Relaxed structures: Immm Nb3B4(001) on Pnma LaScO3(001)

9 cells of Nb3B4(001) on 2 of LaScO3(001), with [310] along [110]; the film is strained by +0.8% and −0.5% in the plane and +0.0% along its normal. The learned potential PET-MAD placed the film on the substrate, for up to three pairs of terminations. DFT then relaxed up to 6 Å on each side of the interface, with the rest of the substrate held and the rest of the film rigid, and the same atoms of each slab alone.

The interface (72 B, 28 La, 54 Nb, 84 O and 28 Sc atoms), relaxed in r2SCAN+rVV10:
266
Lattice="5.7861 8.0829 0 -5.7861 8.0829 0 0 0 46.08" pbc="T T F"
O 2.025 3.919 6.722
O -3.759 8.209 6.726
O 2.027 8.209 6.726
O 2.025 12.002 6.722
O 0.11 6.065 7.167
O 0.11 14.148 7.167
La -3.025 6.067 7.465
La 2.761 6.067 7.465
La -2.736 10.111 7.539
La 3.05 10.111 7.539
Sc 0.2 4.091 7.623
Sc -5.585 8.038 7.625
Sc 0.201 8.038 7.625
Sc 0.2 12.174 7.623
O -0.251 2.023 7.765
O -0.251 10.106 7.765
O -1.665 4.442 8.732
O -1.662 7.679 8.735
O 4.125 7.679 8.735
O -1.665 12.524 8.732
O 1.122 4.363 9.358
O -4.661 7.756 9.355
O 1.125 7.756 9.355
O 1.122 12.446 9.358
O -3.114 10.105 9.835
O 2.673 10.105 9.835
La -0.278 6.062 10.309
La -0.278 14.145 10.309
Sc -2.869 4.045 10.395
Sc -2.868 8.081 10.395
Sc 2.918 8.081 10.395
Sc -2.869 12.128 10.395
La 0.252 2.023 10.459
La 0.252 10.106 10.459
O -2.688 6.063 10.954
O 3.098 6.063 10.954
O -1.193 3.58 11.569
O -1.192 8.544 11.569
O 4.594 8.544 11.569
O -1.193 11.663 11.569
O 1.713 3.614 12.069
O -4.073 8.51 12.069
O 1.713 8.51 12.069
O 1.713 11.697 12.069
O 0.188 6.062 12.662
O 0.188 14.145 12.662
Sc 0 0 13.226
Sc 0 4.041 13.226
Sc 0 8.083 13.226
La -2.639 10.104 13.164
La 3.147 10.104 13.164
Sc 0 12.124 13.226
La -3.147 6.062 13.288
La 2.639 6.062 13.288
O -0.188 2.021 13.79
O -0.188 10.104 13.79
O -1.713 4.469 14.383
O -1.713 7.655 14.383
O 4.073 7.655 14.383
O -1.713 12.552 14.383
O 1.18 4.469 14.905
O -4.606 7.655 14.905
O 1.18 7.656 14.905
O 1.18 12.552 14.905
O -3.081 10.104 15.498
O 2.705 10.104 15.498
La -0.254 6.062 16
La -0.254 14.145 16
La 0.254 2.021 16.124
Sc -2.893 4.041 16.062
Sc 2.893 4.041 16.062
Sc -2.893 8.083 16.062
Sc 2.893 8.083 16.062
La 0.254 10.104 16.124
O -2.705 6.062 16.626
O 3.081 6.062 16.626
O -1.18 3.614 17.219
O -1.18 8.51 17.219
O 4.606 8.51 17.219
O -1.18 11.697 17.219
O 1.713 3.614 17.742
O -4.073 8.51 17.742
O 1.713 8.51 17.742
O 1.713 11.697 17.742
O 0.188 6.062 18.334
O 0.188 14.145 18.334
La -2.639 10.104 18.836
La 3.147 10.104 18.836
Sc 0 0 18.898
Sc 0 4.041 18.898
Sc 0 8.083 18.898
Sc 0 12.124 18.898
La -3.147 6.062 18.961
La 2.639 6.062 18.961
O -0.188 2.021 19.462
O -0.188 10.104 19.462
O -1.713 4.469 20.055
O -1.713 7.655 20.055
O 4.073 7.655 20.055
O -1.713 12.552 20.055
O 1.199 7.64 20.541
O 1.18 4.463 20.562
O -4.632 7.658 20.591
O 1.174 12.567 20.565
O -3.07 10.109 21.203
O 2.68 10.1 21.196
Sc 2.881 4.041 21.718
La -0.242 6.099 21.657
Sc 2.873 8.094 21.726
Sc 2.888 12.113 21.736
La -0.282 14.106 21.663
La 0.232 1.954 21.781
Sc -2.897 8.091 21.752
La 0.207 10.149 21.825
O -2.679 6.061 22.2
O 3.054 6.062 22.2
O -1.151 8.489 22.826
O -1.103 11.846 22.832
O 4.644 8.332 22.911
O -1.265 3.454 22.95
O 1.629 3.666 23.39
O 1.616 8.407 23.371
O -4.171 8.524 23.403
O 1.648 11.91 23.413
O -0.029 6.006 24.081
Sc -0.088 3.922 24.543
La 2.54 6.099 24.512
La -2.583 10.24 24.493
Sc -0.032 0.08 24.639
La -2.949 6.016 24.557
Sc -0.082 8.046 24.637
La 2.861 10.08 24.614
Sc 0.108 12.191 24.834
O 0.437 14.283 24.957
O -0.073 10.106 25.08
O -2.028 8.032 25.343
O -1.853 12.484 25.291
O -0.087 1.978 25.479
O 3.647 8.046 25.586
O -1.769 4.349 25.665
Nb 0.173 9.99 27.218
Nb 0.713 14.441 27.25
Nb 1.224 2.738 27.28
Nb -0.565 5.38 27.273
Nb 2.12 7.362 27.283
Nb -2.462 8.167 27.296
Nb 4.617 9.064 27.267
Nb 2.732 11.823 27.303
Nb -1.897 12.643 27.303
B 1.69 5.038 28.037
B -2.822 5.976 28.028
B -0.199 7.725 28.01
B -4.708 8.57 28.045
B 2.352 9.58 28.03
B -2.17 10.4 28.003
B 0.393 12.212 27.985
B 4.303 6.772 28.09
B -0.877 3.221 28.152
B -1.494 6.82 28.925
B 1.069 8.627 28.928
B -3.46 9.533 28.936
B -0.874 11.301 28.914
B 1.68 13.119 28.926
B -0.221 15.793 28.947
B 0.428 4.142 28.969
B 2.974 5.926 28.962
B 3.631 10.414 28.97
Nb 0.108 1.873 29.898
Nb -1.845 4.595 29.881
Nb 0.742 6.379 29.887
Nb -3.764 7.271 29.879
Nb 3.302 8.175 29.884
Nb -1.187 9.074 29.863
Nb 1.377 10.865 29.882
Nb -3.127 11.758 29.887
Nb -0.54 13.543 29.878
B 0.414 4.135 30.795
B 2.984 5.926 30.793
B -1.511 6.827 30.781
B 1.061 8.621 30.779
B -3.438 9.512 30.784
B 3.624 10.415 30.795
B -0.868 11.31 30.777
B 1.7 13.11 30.779
B -0.225 15.802 30.789
B -0.871 3.231 31.744
B 1.702 5.027 31.746
B -2.802 5.927 31.741
B 4.274 6.824 31.74
B -0.228 7.721 31.735
B -4.725 8.615 31.748
B 2.341 9.519 31.741
B -2.155 10.414 31.737
B 0.417 12.207 31.739
Nb 1.38 2.781 32.487
Nb -0.549 5.475 32.487
Nb 2.022 7.271 32.487
Nb -2.478 8.169 32.487
Nb 4.594 9.068 32.487
Nb 0.094 9.966 32.487
Nb 2.665 11.762 32.487
Nb -1.835 12.66 32.487
Nb 0.737 14.456 32.487
Nb -0.871 3.231 34.317
Nb 1.701 5.027 34.317
Nb -2.8 5.925 34.317
Nb 4.272 6.823 34.317
Nb -0.228 7.721 34.317
Nb -4.729 8.619 34.317
Nb 2.344 9.517 34.317
Nb -2.157 10.415 34.317
Nb 0.415 12.211 34.317
B 1.378 2.781 35.046
B -0.551 5.475 35.046
B 2.021 7.272 35.046
B -2.479 8.17 35.046
B 4.593 9.068 35.046
B 0.092 9.966 35.046
B 2.664 11.762 35.046
B -1.836 12.66 35.046
B 0.735 14.456 35.046
B 0.092 1.882 35.999
B -1.837 4.577 35.999
B 0.735 6.373 35.999
B -3.766 7.271 35.999
B 3.306 8.169 35.999
B -1.194 9.067 35.999
B 1.378 10.863 35.999
B -3.123 11.761 35.999
B -0.551 13.558 35.999
Nb 0.415 4.127 36.901
Nb 2.986 5.923 36.901
Nb -1.514 6.821 36.901
Nb 1.058 8.617 36.901
Nb -3.443 9.515 36.901
Nb 3.629 10.413 36.901
Nb -0.871 11.311 36.901
Nb 1.701 13.108 36.901
Nb -0.228 15.802 36.901
B 0.093 1.881 37.8
B -1.836 4.575 37.8
B 0.736 6.372 37.8
B -3.764 7.27 37.8
B 3.308 8.168 37.8
B -1.193 9.066 37.8
B 1.379 10.862 37.8
B -3.121 11.76 37.8
B -0.55 13.556 37.8
B 1.379 2.779 38.739
B -0.55 5.473 38.739
B 2.022 7.269 38.739
B -2.478 8.167 38.739
B 4.594 9.065 38.739
B 0.093 9.963 38.739
B 2.665 11.76 38.739
B -1.836 12.658 38.739
B 0.736 14.454 38.739
Nb -0.872 3.229 39.442
Nb 1.7 5.025 39.442
Nb -2.8 5.923 39.442
Nb 4.272 6.821 39.442
Nb -0.229 7.72 39.442
Nb -4.729 8.618 39.442
Nb 2.343 9.516 39.442
Nb -2.158 10.414 39.442
Nb 0.414 12.21 39.442

The strained slab of Immm Nb3B4(001) alone (72 B and 54 Nb atoms), relaxed in r2SCAN+rVV10:
126
Lattice="5.7861 8.0829 0 -5.7861 8.0829 0 0 0 25.6" pbc="T T F"
Nb 1.429 2.786 6.717
Nb -0.5 5.48 6.717
Nb 2.072 7.276 6.717
Nb -2.429 8.174 6.717
Nb 4.643 9.072 6.717
Nb 0.143 9.97 6.717
Nb 2.715 11.767 6.717
Nb -1.786 12.665 6.717
Nb 0.786 14.461 6.717
B -0.821 3.235 7.433
B 1.75 5.031 7.433
B -2.75 5.929 7.433
B 4.322 6.827 7.433
B -0.178 7.725 7.433
B -4.679 8.623 7.433
B 2.393 9.521 7.433
B -2.107 10.419 7.433
B 0.465 12.216 7.433
B 0.465 4.133 8.33
B 3.036 5.929 8.33
B -1.464 6.827 8.33
B 1.107 8.623 8.33
B -3.393 9.521 8.33
B 3.679 10.419 8.33
B -0.821 11.318 8.33
B 1.75 13.114 8.33
B -0.178 15.808 8.33
Nb 0.143 1.887 9.273
Nb -1.786 4.582 9.273
Nb 0.786 6.378 9.273
Nb -3.714 7.276 9.273
Nb 3.358 8.174 9.273
Nb -1.143 9.072 9.273
Nb 1.429 10.868 9.273
Nb -3.071 11.767 9.273
Nb -0.5 13.563 9.273
B 0.464 4.133 10.181
B 3.036 5.929 10.181
B -1.464 6.827 10.181
B 1.107 8.623 10.181
B -3.393 9.521 10.181
B 3.679 10.419 10.181
B -0.821 11.317 10.181
B 1.75 13.114 10.181
B -0.179 15.808 10.181
B -0.821 3.235 11.135
B 1.75 5.031 11.135
B -2.75 5.929 11.135
B 4.322 6.827 11.135
B -0.178 7.725 11.135
B -4.679 8.623 11.135
B 2.393 9.521 11.135
B -2.107 10.419 11.135
B 0.465 12.215 11.135
Nb 1.429 2.786 11.885
Nb -0.5 5.48 11.885
Nb 2.072 7.276 11.885
Nb -2.428 8.174 11.885
Nb 4.643 9.072 11.885
Nb 0.143 9.97 11.885
Nb 2.715 11.766 11.885
Nb -1.786 12.665 11.885
Nb 0.786 14.461 11.885
Nb -0.822 3.235 13.715
Nb 1.75 5.031 13.715
Nb -2.751 5.929 13.715
Nb 4.322 6.827 13.715
Nb -0.179 7.726 13.715
Nb -4.679 8.624 13.715
Nb 2.393 9.522 13.715
Nb -2.108 10.42 13.715
Nb 0.464 12.216 13.715
B 1.427 2.786 14.444
B -0.501 5.48 14.444
B 2.07 7.276 14.444
B -2.43 8.174 14.444
B 4.642 9.072 14.444
B 0.142 9.97 14.444
B 2.713 11.767 14.444
B -1.787 12.665 14.444
B 0.784 14.461 14.444
B 0.141 1.887 15.397
B -1.788 4.581 15.397
B 0.784 6.377 15.397
B -3.716 7.276 15.397
B 3.356 8.174 15.397
B -1.145 9.072 15.397
B 1.427 10.868 15.397
B -3.073 11.766 15.397
B -0.502 13.562 15.397
Nb 0.464 4.131 16.299
Nb 3.036 5.927 16.299
Nb -1.465 6.825 16.299
Nb 1.107 8.622 16.299
Nb -3.393 9.52 16.299
Nb 3.679 10.418 16.299
Nb -0.822 11.316 16.299
Nb 1.75 13.112 16.299
Nb -0.179 15.806 16.299
B 0.142 1.886 17.198
B -1.786 4.58 17.198
B 0.785 6.376 17.198
B -3.715 7.274 17.198
B 3.357 8.172 17.198
B -1.143 9.07 17.198
B 1.428 10.867 17.198
B -3.072 11.765 17.198
B -0.501 13.561 17.198
B 1.428 2.783 18.137
B -0.5 5.478 18.137
B 2.071 7.274 18.137
B -2.429 8.172 18.137
B 4.643 9.07 18.137
B 0.143 9.968 18.137
B 2.714 11.764 18.137
B -1.786 12.662 18.137
B 0.785 14.458 18.137
Nb -0.822 3.234 18.84
Nb 1.749 5.03 18.84
Nb -2.751 5.928 18.84
Nb 4.321 6.826 18.84
Nb -0.179 7.724 18.84
Nb -4.68 8.622 18.84
Nb 2.392 9.52 18.84
Nb -2.108 10.418 18.84
Nb 0.463 12.214 18.84

The interface (72 B, 28 La, 54 Nb, 84 O and 28 Sc atoms), relaxed in r2SCAN+rVV10:
266
Lattice="5.7861 8.0829 0 -5.7861 8.0829 0 0 0 46.08" pbc="T T F"
O -2.151 8.166 6.607
O 3.635 8.166 6.607
O 1.977 3.937 6.675
O 1.977 12.02 6.675
O 0.246 6.12 7.118
O 0.246 14.203 7.118
La -3.096 6.165 7.518
La 2.69 6.165 7.518
Sc 0.191 4.121 7.593
Sc -0.337 8.001 7.565
Sc 5.449 8.001 7.565
La -2.749 10.245 7.566
La 3.037 10.245 7.566
Sc 0.191 12.204 7.593
O -0.193 2.027 7.847
O -0.193 10.11 7.847
O -1.712 4.418 8.641
O -1.712 12.501 8.641
O -1.502 7.495 9.05
O 4.284 7.495 9.05
O -4.471 7.734 9.091
O 1.315 7.734 9.091
O 1.11 4.314 9.349
O 1.11 12.397 9.349
O -3.06 10.104 9.877
O 2.726 10.104 9.877
La 0.249 2.026 10.43
Sc -2.858 4.052 10.414
La -0.176 6.053 10.352
Sc -2.887 8.072 10.436
Sc 2.899 8.072 10.436
La 0.249 10.109 10.43
Sc -2.858 12.135 10.414
La -0.176 14.135 10.352
O -2.739 6.041 10.997
O 3.047 6.041 10.997
O -1.159 3.619 11.545
O -1.159 11.702 11.545
O -1.198 8.579 11.625
O 4.588 8.579 11.625
O 1.713 3.614 12.087
O -4.073 8.51 12.087
O 1.713 8.51 12.087
O 1.713 11.697 12.087
O 0.188 6.062 12.68
O 0.188 14.145 12.68
Sc 0 0 13.244
Sc 0 4.041 13.244
Sc 0 8.083 13.244
La -2.639 10.104 13.182
La 3.147 10.104 13.182
Sc 0 12.124 13.244
La -3.147 6.062 13.306
La 2.639 6.062 13.306
O -0.188 2.021 13.808
O -0.188 10.104 13.808
O -1.713 4.469 14.401
O -1.713 7.655 14.401
O 4.073 7.655 14.401
O -1.713 12.552 14.401
O 1.18 4.469 14.924
O -4.606 7.655 14.924
O 1.18 7.656 14.924
O 1.18 12.552 14.924
O -3.081 10.104 15.516
O 2.705 10.104 15.516
La -0.254 6.062 16.018
La -0.254 14.145 16.018
La 0.254 2.021 16.142
Sc -2.893 4.041 16.08
Sc 2.893 4.041 16.08
Sc -2.893 8.083 16.08
Sc 2.893 8.083 16.08
La 0.254 10.104 16.142
O -2.705 6.062 16.644
O 3.081 6.062 16.644
O -1.18 3.614 17.237
O -1.18 8.51 17.237
O 4.606 8.51 17.237
O -1.18 11.697 17.237
O 1.713 3.614 17.76
O -4.073 8.51 17.76
O 1.713 8.51 17.76
O 1.713 11.697 17.76
O 0.188 6.062 18.352
O 0.188 14.145 18.352
Sc 0 0 18.916
Sc 0 4.041 18.916
Sc 0 8.083 18.916
La -2.639 10.104 18.854
La 3.147 10.104 18.854
Sc 0 12.124 18.916
La -3.147 6.062 18.979
La 2.639 6.062 18.979
O -0.188 2.021 19.481
O -0.188 10.104 19.481
O -1.713 4.469 20.073
O -1.713 7.655 20.073
O 4.073 7.655 20.073
O -1.713 12.552 20.073
O 1.191 7.593 20.524
O 1.138 4.417 20.627
O -4.627 7.661 20.594
O 1.157 12.532 20.604
O -3.017 10.114 21.174
O 2.728 10.107 21.163
La -0.255 6.068 21.687
Sc 2.84 8.112 21.719
Sc -2.899 12.088 21.715
Sc 2.868 12.102 21.746
La -0.256 14.119 21.706
La 0.165 2.032 21.802
Sc -2.94 8.109 21.754
La 0.149 10.128 21.831
O -2.721 6.063 22.193
O 3.033 6.062 22.17
O -1.169 11.784 22.906
O -1.252 3.557 22.981
O -1.383 8.465 23.148
O 1.405 8.573 23.126
O 4.404 8.499 23.175
O -4.258 8.743 23.257
O 1.661 11.698 23.41
O 1.651 3.677 23.459
O 0.043 6.007 24.149
O 0.198 14.198 24.074
La 2.622 5.904 24.427
Sc -0.106 3.924 24.645
La -2.915 6.051 24.567
Sc -5.639 8.147 24.622
La 2.871 10.003 24.591
La -2.658 10.169 24.617
Sc 0.014 8.054 24.666
Sc 0.069 12.213 24.664
O -0.049 10.12 25.205
O -1.821 12.412 25.425
O -0.168 1.979 25.548
O 1.903 7.84 25.477
O -1.824 4.388 25.729
O -3.958 7.707 25.777
Nb -0.674 5.544 27.334
Nb 0.025 10.116 27.309
Nb 1.183 2.894 27.396
Nb 1.989 7.45 27.419
Nb -2.604 8.246 27.354
Nb 4.635 9.246 27.416
Nb 2.64 11.966 27.363
Nb -1.931 12.784 27.394
Nb 0.719 14.675 27.363
B -0.29 7.865 28.116
B 2.289 9.688 28.114
B -2.245 10.537 28.089
B 0.338 12.359 28.123
B -0.948 3.384 28.238
B 1.628 5.185 28.154
B -2.868 6.068 28.179
B 4.206 6.957 28.172
B -4.8 8.763 28.243
B -1.56 6.962 29.029
B 0.993 8.776 29.031
B -3.511 9.665 29.041
B -0.952 11.451 29.02
B 1.608 13.258 29.037
B 0.352 4.291 29.06
B 2.918 6.066 29.077
B 5.481 7.847 29.076
B 3.554 10.561 29.051
Nb 0.023 2.029 29.994
Nb 2.6 3.822 29.987
Nb -1.916 4.734 29.983
Nb 0.668 6.522 29.985
Nb -3.827 7.409 29.986
Nb 3.232 8.319 30.001
Nb -1.259 9.219 29.968
Nb 1.302 11.005 29.977
Nb -0.625 13.697 29.991
B 0.343 4.28 30.897
B 2.915 6.068 30.903
B -1.582 6.972 30.885
B 5.488 7.859 30.903
B 0.982 8.767 30.885
B -3.505 9.659 30.89
B 3.549 10.565 30.893
B -0.939 11.455 30.882
B 1.628 13.252 30.888
B -2.87 6.07 31.848
B -0.301 7.868 31.838
B 2.27 9.666 31.845
B -2.226 10.557 31.841
B 0.345 12.355 31.839
B -0.945 3.38 31.852
B 1.629 5.17 31.851
B 4.203 6.968 31.855
B -4.795 8.762 31.853
Nb 1.308 2.927 32.593
Nb -0.62 5.621 32.593
Nb 1.951 7.417 32.593
Nb -2.549 8.315 32.593
Nb 4.523 9.213 32.593
Nb 0.022 10.111 32.593
Nb 2.594 11.908 32.593
Nb -1.906 12.806 32.593
Nb 0.665 14.602 32.593
Nb -0.942 3.376 34.424
Nb 1.629 5.172 34.424
Nb -2.871 6.071 34.424
Nb 4.201 6.969 34.424
Nb -0.3 7.867 34.424
Nb -4.8 8.765 34.424
Nb 2.272 9.663 34.424
Nb -2.228 10.561 34.424
Nb 0.343 12.357 34.424
B 1.307 2.927 35.153
B -0.622 5.621 35.153
B 1.95 7.417 35.153
B -2.551 8.315 35.153
B 4.521 9.213 35.153
B 0.021 10.111 35.153
B 2.592 11.908 35.153
B -1.908 12.806 35.153
B 0.664 14.602 35.153
B 0.02 2.028 36.106
B 2.592 3.824 36.106
B -1.908 4.722 36.106
B 0.663 6.519 36.106
B -3.837 7.417 36.106
B 3.235 8.315 36.106
B -1.265 9.213 36.106
B 1.306 11.009 36.106
B -0.622 13.703 36.106
Nb 0.343 4.272 37.008
Nb 2.915 6.068 37.008
Nb -1.585 6.966 37.008
Nb 5.487 7.865 37.008
Nb 0.986 8.763 37.008
Nb -3.514 9.661 37.008
Nb 3.558 10.559 37.008
Nb -0.942 11.457 37.008
Nb 1.629 13.253 37.008
B 0.022 2.027 37.907
B 2.593 3.823 37.907
B -1.907 4.721 37.907
B 0.665 6.517 37.907
B -3.836 7.415 37.907
B 3.236 8.313 37.907
B -1.264 9.212 37.907
B 1.308 11.008 37.907
B -0.621 13.702 37.907
B 1.308 2.924 38.846
B -0.621 5.619 38.846
B 1.95 7.415 38.846
B -2.55 8.313 38.846
B 4.522 9.211 38.846
B 0.022 10.109 38.846
B 2.593 11.905 38.846
B -1.907 12.803 38.846
B 0.665 14.6 38.846
Nb -0.943 3.375 39.548
Nb 1.629 5.171 39.548
Nb -2.872 6.069 39.548
Nb 4.2 6.967 39.548
Nb -0.3 7.865 39.548
Nb -4.801 8.763 39.548
Nb 2.272 9.661 39.548
Nb -2.229 10.559 39.548
Nb 0.343 12.356 39.548
